Orthorhombic Ni6Sn4InBi from first principles

This crystal was derived from Ni3Sn2Sb (Cmcm; itself a constructed crystal) by replacing Sb by In, then replacing 50% of the In by Bi in an ordered pattern.

How was it computed?
r2SCAN: meta-GGA DFT (VASP), gave the structure
PBEsol: plane-wave DFT (VASP), relaxed for itself
SevenNet-l3i5: machine-learned potential, relaxed for itself

Computing times, on virtual CPUs of a shared AMD EPYC server
Method | k-points | One run
r2SCAN (VASP) | 6×6×6 | not given
r2SCAN (GPAW) | 6×6×6 | 14 min on 8 CPUs
PBEsol (VASP) | 6×6×6 | not given
TM (VASP) | 6×6×6 | not given
SevenNet-l3i5 | n/a | under 1 s on 1 CPU
PBEsol+DMFT (w2dynamics) | 6×6×6 | not given
One run is the wall time to compute the 12-atom cell from scratch, at fixed geometry with those k-points, plus any analysis of its bands, orbitals and charges, which differs between methods. DMFT's k-points and times are for primitive cells, which can have fewer atoms, and one run covers its bands and all the iterations of its loop.

The properties listed below are for a state with no moment on Ni. The density of states is a broadened average over interpolated bands, and can be 20% or more from the value at the Fermi level itself.

Where are the atoms?
The crystal is orthorhombic (Amm2). Its primitive cell in fractional coordinates:
a, b, c = 6.898, 6.898, 5.076 Å; α, β, γ = 90°, 90°, 59.78°
Ni 0.0006 0.9994 0.9992
Ni 0.0006 0.9994 0.5008
Ni 0.3279 0.3287 0.9993
Ni 0.6713 0.6721 0.9993
Ni 0.6713 0.6721 0.5007
Ni 0.3279 0.3287 0.5007
Sn 0.9954 0.3327 0.25
Sn 0.9982 0.6674 0.75
Sn 0.3326 0.0018 0.75
Sn 0.6673 0.0046 0.25
Bi 0.3395 0.6605 0.25
In 0.6673 0.3327 0.75

What does the calculation predict?
Property | Method and value
Formation energy (eV/atom) | r2SCAN gives −0.160, PBEsol gives −0.234, SevenNet-l3i5 gives −0.167
Volume per atom (Å³) | r2SCAN gives 17.39, PBEsol gives 17.09, SevenNet-l3i5 gives 17.88
Bulk modulus (GPa) | SevenNet-l3i5 gives 107
Density of states within 0.4 eV of E_F (states/eV per atom) | r2SCAN gives 0.49, PBEsol gives 0.51

It has no band gap in r2SCAN, and the states at the Fermi level are mainly Ni d. Dynamical mean-field theory (PBEsol+DMFT in w2dynamics; U = 8.5 eV and J = 0.93 eV on Ni d) describes the paramagnet at 600 K. Such results depend on U and J. The paramagnet is a Fermi liquid. It has a mass enhancement of 1.2 and no large unscreened d moment.

What is known of its stability?
At 0 K, SevenNet-l3i5 finds no imaginary vibration in a supercell of 24 atoms.